Relaxed surfaces of Rb2Sn3Br8 (C2/m)

Miller indices refer to the conventional cell with roughly a = 16.7 Å, b = 8.9 Å, c = 7.7 Å, beta = 108.4°. A slab's termination, or an adsorbate's site, needn't be the most stable one. Unless it was free, the lattice is the bulk crystal's, which may come from another functional.

A (110) slab (16 Br, 4 Rb and 6 Sn atoms), relaxed in r2SCAN+rVV10:
26
Lattice="7.73 0 0 -2.4873 8.8226 0 0 0 28.9417" pbc="T T F"
Br 1.966 5.071 7.472
Br 6.568 0.529 8.043
Sn 1.215 7.392 8.454
Rb 4.784 3.503 8.584
Br -1.127 6.306 9.481
Br 2.216 1.559 10.1
Sn 7.517 0.087 10.529
Br 2.457 6.932 10.829
Br 6.176 2.403 11.456
Rb 0.078 5.109 12.517
Sn 3.623 0.879 12.606
Br -1.089 8.258 13.447
Br 2.809 3.304 13.566
Br 4.921 0.567 15.375
Br 6.332 4.436 15.495
Sn 4.107 2.992 16.336
Rb 5.164 7.585 16.425
Br 1.554 1.468 17.486
Br 2.786 5.762 18.113
Sn 0.213 3.784 18.413
Br 5.514 2.312 18.842
Br -1.361 6.388 19.461
Rb 2.946 0.368 20.357
Sn 4.028 5.301 20.488
Br 1.162 3.342 20.898
Br 3.276 7.623 21.469

A (111) slab (48 Br, 12 Rb and 18 Sn atoms), relaxed in r2SCAN+rVV10 with the first 30 atoms held:
78
Lattice="11.3164 0 0 2.6381 18.1422 0 0 0 30.4609" pbc="T T F"
Br 2.132 4.098 12.808
Br 5.594 8.678 12.801
Br 3.451 13.169 12.808
Br 6.913 17.749 12.801
Sn 1.715 1.141 14
Br 6.373 3.062 13.99
Sn 3.034 10.212 14
Br 7.692 12.133 13.99
Br 9.615 8.253 14.074
Br 10.934 17.325 14.074
Rb 9.029 4.959 14.862
Rb 10.348 14.03 14.862
Br 2.146 7.695 14.967
Br 3.465 16.767 14.967
Sn 5.843 0.409 15.23
Sn 7.162 9.48 15.23
Br 10.86 2.193 15.494
Br 12.179 11.264 15.494
Rb 3.977 4.93 15.599
Rb 5.296 14.001 15.599
Br 3.39 1.635 16.387
Br 4.709 10.706 16.387
Br 6.633 6.827 16.471
Sn 11.29 8.748 16.46
Br 7.952 15.898 16.471
Sn 12.609 17.819 16.46
Br 7.412 1.211 17.66
Br 10.874 5.79 17.653
Br 8.731 10.282 17.66
Br 12.193 14.862 17.653
Br 11.397 11.386 8.255
Br 7.678 7.268 8.682
Br 4.508 11.6 8.989
Br 2.309 15.088 9.022
Br 3.026 2.185 9.205
Sn 9.353 12.963 9.167
Sn 7.703 4.665 9.27
Br 1.618 6.031 9.44
Rb 4.369 8.159 9.663
Rb 4.963 16.901 10.019
Br 6.912 1.478 10.185
Br 8.241 10.738 10.152
Sn 2.108 12.511 10.164
Sn 0.901 3.599 10.365
Rb 10.372 8.103 10.681
Br 5.507 5.093 10.769
Rb 11.431 16.901 10.822
Br 6.911 14.277 10.854
Br 9.315 4.925 11.416
Br 1.847 9.683 11.412
Br 10.663 13.562 11.447
Sn 4.822 2.394 11.603
Sn 5.958 11.845 11.634
Br 0.107 0.691 11.656
Br 0.263 0.126 18.805
Sn 8.367 7.115 18.827
Sn 9.502 16.566 18.858
Br 3.661 5.398 19.013
Br 12.477 9.277 19.049
Br 5.009 14.035 19.045
Rb 2.894 2.059 19.639
Br 7.413 4.683 19.607
Br 8.818 13.866 19.692
Rb 3.953 10.856 19.78
Sn 13.424 15.361 20.096
Sn 12.216 6.448 20.297
Br 6.084 8.222 20.309
Br 7.412 17.481 20.276
Rb 9.362 2.059 20.442
Rb 9.955 10.801 20.798
Br 12.706 12.928 21.021
Sn 6.622 14.295 21.191
Sn 4.972 5.997 21.294
Br 11.299 16.775 21.256
Br 0.699 3.872 21.439
Br 9.817 7.36 21.472
Br 6.646 11.692 21.779
Br 2.927 7.574 22.205

A (110) slab (24 Br, 6 Rb and 9 Sn atoms), relaxed in r2SCAN+rVV10:
39
Lattice="7.73 0 0 -2.4873 8.8226 0 0 0 36.2439" pbc="T T F"
Br 1.681 5.306 7.298
Br 6.296 0.802 7.959
Sn 0.984 7.604 8.359
Rb 4.501 3.797 8.528
Br -1.341 6.548 9.439
Br 1.919 1.863 10.001
Sn 7.268 0.345 10.431
Br 2.298 7.053 10.68
Br 5.914 2.648 11.383
Sn 3.393 1.019 12.431
Rb -0.04 5.269 12.446
Br -1.303 8.399 13.309
Br 2.64 3.401 13.547
Br 4.774 0.552 15.092
Br 6.428 4.448 15.501
Sn 3.951 2.895 16.228
Rb 4.953 7.576 16.256
Br 1.518 1.505 17.113
Br 2.326 5.703 17.575
Sn 0 3.871 18.122
Br 5.404 2.04 18.669
Br -1.518 6.238 19.131
Rb 2.777 0.166 19.988
Sn 3.779 4.847 20.016
Br 1.302 3.294 20.743
Br 2.956 7.191 21.152
Br 5.09 4.341 22.697
Br -1.184 8.166 22.935
Rb 0.04 2.474 23.798
Sn 4.337 6.723 23.813
Br 1.816 5.094 24.861
Br 5.432 0.689 25.564
Sn 0.462 7.398 25.813
Br 5.811 5.88 26.243
Br 1.341 1.194 26.805
Rb 3.229 3.946 27.716
Sn 6.746 0.139 27.885
Br 1.434 6.94 28.285
Br 6.049 2.437 28.946

A (111) slab (80 Br, 20 Rb and 30 Sn atoms), relaxed in r2SCAN+rVV10 with the first 30 atoms held:
130
Lattice="11.3164 0 0 2.6381 18.1422 0 0 0 40.1635" pbc="T T F"
Br 7.412 1.211 17.66
Br 10.874 5.79 17.653
Br 8.731 10.282 17.66
Br 12.193 14.862 17.653
Br 0.337 0.175 18.841
Br 1.656 9.246 18.841
Br 3.579 5.366 18.925
Sn 8.315 7.325 18.852
Br 4.898 14.437 18.925
Sn 9.634 16.396 18.852
Rb 2.992 2.072 19.713
Rb 4.311 11.143 19.713
Br 7.426 4.808 19.818
Br 8.745 13.879 19.818
Sn 1.126 6.593 20.082
Sn 2.445 15.664 20.082
Br 6.142 8.377 20.345
Br 7.461 17.448 20.345
Rb 9.257 2.042 20.45
Rb 10.576 11.114 20.45
Br 9.99 7.819 21.239
Br 11.309 16.89 21.239
Br 0.596 3.939 21.322
Sn 5.254 5.86 21.312
Br 1.915 13.01 21.322
Sn 6.573 14.932 21.312
Br 4.838 2.903 22.504
Br 2.695 7.395 22.511
Br 6.157 11.974 22.504
Br 4.014 16.466 22.511
Br 7.303 7.417 8.528
Br 10.877 11.212 8.625
Br 3.772 11.951 9.074
Sn 7.168 4.821 9.203
Br 12.58 15.129 9.324
Br 1.309 5.989 9.431
Sn 8.795 12.849 9.483
Rb 4.208 8.39 9.623
Br 2.471 1.902 9.961
Br 6.421 1.731 10.235
Sn 11.626 3.68 10.364
Rb 10.128 8.286 10.473
Br 7.582 10.702 10.516
Sn 12.759 12.636 10.459
Br 5.052 5.249 10.773
Br 6.359 14.341 10.826
Rb 3.964 16.736 10.919
Br 8.893 5.188 11.252
Rb 10.317 16.914 11.251
Br 1.77 9.539 11.637
Sn 5.195 12.144 11.793
Br 9.945 13.435 11.845
Sn 4.576 2.404 12.009
Br 10.476 0.96 12.166
Br 3.061 13.863 12.67
Br 7.039 17.767 12.69
Br 1.147 4.346 12.888
Br 5.374 8.433 13.02
Sn 1.304 1.415 13.849
Br 9.77 8.41 13.937
Sn 3.21 10.023 13.922
Br 6.663 2.94 14.013
Br 6.557 12.552 14.249
Br 10.828 16.588 14.473
Rb 9.322 5.043 14.603
Br 2.181 7.727 14.962
Br 3.574 16.905 14.999
Sn 7.096 9.507 15.18
Sn 5.78 0.345 15.375
Rb 4.188 5.008 15.424
Br 12.164 11.332 15.51
Rb 9.556 13.54 15.457
Br 10.93 2.287 15.764
Rb 3.722 13.522 15.939
Br 3.485 1.775 16.251
Br 6.878 6.874 16.256
Sn 11.256 8.839 16.399
Sn 12.622 17.709 16.441
Br 4.767 10.088 16.62
Br 7.609 16.074 16.751
Br 8.598 15.253 23.413
Br 8.802 3.097 23.543
Sn 3.585 13.618 23.723
Sn 2.313 4.346 23.764
Br 6.69 6.311 23.907
Br 10.084 11.41 23.913
Rb 12.484 17.805 24.225
Br 2.638 10.898 24.4
Br 1.404 1.853 24.653
Rb 9.381 8.178 24.739
Rb 6.65 17.787 24.707
Sn 7.789 12.84 24.789
Sn 6.473 3.678 24.984
Br 11.388 5.458 25.202
Br 12.633 14.423 25.165
Rb 4.247 8.142 25.561
Br 5.379 14.739 25.691
Br 7.011 0.633 25.915
Sn 10.359 3.162 26.241
Br 3.798 4.775 26.227
Br 6.905 10.245 26.15
Sn 12.265 11.77 26.314
Br 8.194 4.752 27.144
Br 12.421 8.839 27.276
Br 9.168 13.56 27.474
Br 13.146 17.465 27.494
Br 3.093 12.225 27.998
Sn 8.993 10.781 28.154
Br 6.262 17.892 28.318
Sn 8.374 1.041 28.371
Br 11.798 3.646 28.526
Br 4.676 7.997 28.912
Rb 5.889 14.413 28.913
Rb 12.243 14.591 29.245
Br 9.848 16.986 29.337
Br 8.517 7.936 29.39
Br 5.987 2.483 29.648
Sn 0.809 0.549 29.704
Rb 3.441 4.899 29.691
Sn 1.943 9.505 29.799
Br 7.148 11.454 29.929
Br 11.097 11.283 30.203
Rb 9.361 4.795 30.54
Sn 4.774 0.336 30.68
Br 12.26 7.196 30.733
Br 3.627 16.198 30.84
Sn 6.4 8.364 30.961
Br 9.797 1.234 31.089
Br 2.692 1.973 31.538
Br 6.266 5.768 31.635

A (221) slab (32 Br, 8 Rb and 12 Sn atoms), relaxed in r2SCAN+rVV10 with the first 16 atoms held:
52
Lattice="9.1665 0 0 0.4691 17.5243 0 0 0 29.0733" pbc="T T F"
Sn 7.791 5.162 12.965
Sn 7.921 9.529 12.987
Sn 8.052 13.896 13.008
Br 1.242 4.933 14.037
Rb 3.716 7.231 14.032
Br 1.456 9.735 14.218
Br 1.872 14.239 14.15
Br 1.244 0.95 14.254
Br 7.06 7.347 14.819
Br 6.902 11.582 14.923
Br 7.317 16.086 14.855
Rb 4.588 1.066 15.041
Br 7.062 3.364 15.037
Sn 0.513 3.135 16.109
Sn 0.722 11.925 16.065
Sn 0.852 16.292 16.087
Br 6.599 4.834 7.999
Br 3.535 7.946 8.311
Br 7.127 0.855 8.464
Br 3.413 2.487 8.602
Rb 1.503 5.323 9.06
Sn 5.766 7.382 9.576
Sn 5.829 2.976 9.826
Sn 6.364 16.209 9.791
Rb 1.583 0.67 10.841
Br 8.796 15.809 10.936
Br 8.827 3.307 11.04
Br 4.489 5.579 11.21
Br 8.803 11.736 11.176
Br 9.029 7.352 11.329
Br 4.931 0.294 11.685
Br 5.188 9.305 11.701
Br 5.534 14.04 11.814
Rb 2.961 11.807 11.95
Rb 5.812 14.014 17.124
Br 3.239 11.781 17.259
Br 3.373 8.003 17.388
Br 3.586 16.516 17.372
Br 8.442 0.945 17.745
Br 3.815 2.718 17.864
Br 9.136 14.085 17.898
Br 8.644 4.99 18.033
Br 9.144 10.012 18.137
Rb 6.721 7.627 18.232
Sn 2.475 5.321 19.248
Sn 2.409 9.612 19.282
Sn 2.538 0.915 19.497
Rb 6.801 2.974 20.014
Br 4.891 5.81 20.471
Br 1.177 7.442 20.609
Br 4.769 0.351 20.762
Br 1.705 3.462 21.075

A (221) slab (48 Br, 12 Rb and 18 Sn atoms), relaxed in r2SCAN+rVV10 with the first 16 atoms held:
78
Lattice="9.1665 0 0 0.4691 17.5243 0 0 0 35.2736" pbc="T T F"
Sn 0.513 3.135 16.109
Sn 0.722 11.925 16.065
Sn 0.852 16.292 16.087
Br 3.34 11.696 17.137
Rb 5.813 13.994 17.132
Br 3.5 3.478 17.25
Br 3.554 16.499 17.318
Br 3.341 7.713 17.354
Br 9.158 14.11 17.919
Br 8.53 0.821 18.023
Br 8.945 5.325 17.956
Rb 6.686 7.829 18.141
Br 9.159 10.128 18.137
Sn 2.35 1.164 19.165
Sn 2.481 5.531 19.187
Sn 2.611 9.898 19.209
Br 6.903 4.941 8.102
Br 3.787 8.06 8.131
Br 7.485 1.071 8.622
Br 3.777 2.571 8.686
Rb 1.761 5.427 8.882
Sn 5.902 7.523 9.581
Sn 6.632 16.405 9.793
Sn 6.105 3.149 9.975
Rb 1.81 0.702 10.851
Br 8.874 11.806 11.016
Br 8.977 15.863 10.999
Br 0.122 3.499 11.07
Br 4.527 5.737 11.123
Br 0.213 7.443 11.299
Br 5.238 9.454 11.627
Br 5.179 0.411 11.739
Br 5.61 14.101 11.678
Rb 3.001 11.936 11.903
Sn 8.115 5.327 12.808
Sn 8.043 9.575 12.891
Sn 8.021 13.773 12.941
Rb 3.864 7.41 14.022
Br 1.372 0.967 14.231
Br 1.273 5.197 14.245
Br 1.5 9.824 14.158
Br 1.969 14.166 14.288
Br 7.211 7.557 14.787
Br 6.862 11.655 14.756
Br 7.182 3.326 14.896
Br 7.33 16.01 14.874
Rb 4.709 1.035 15.145
Rb 7.321 3.264 20.129
Br 4.848 0.973 20.378
Br 5.169 5.813 20.399
Br 5.638 10.169 20.518
Br 5.288 14.266 20.487
Br 1.491 3.332 21.043
Br 1.363 7.658 20.986
Br 2.059 16.626 21.029
Br 1.833 11.999 21.116
Rb 8.636 14.413 21.252
Sn 4.478 8.05 22.332
Sn 4.456 12.248 22.382
Sn 4.385 16.497 22.466
Rb 0.332 9.887 23.371
Br 6.851 3.888 23.535
Br 6.889 7.723 23.596
Br 7.261 12.37 23.646
Br 3.12 14.381 23.975
Br 2.742 0.8 24.203
Br 7.972 16.086 24.15
Br 3.522 5.961 24.275
Br 3.625 10.017 24.258
Rb 1.053 3.597 24.423
Sn 5.926 1.15 25.298
Sn 5.867 5.418 25.481
Sn 6.597 14.3 25.692
Rb 1.572 16.397 26.391
Br 8.254 1.728 26.588
Br 4.545 3.228 26.651
Br 8.712 13.763 27.142
Br 5.596 16.883 27.172
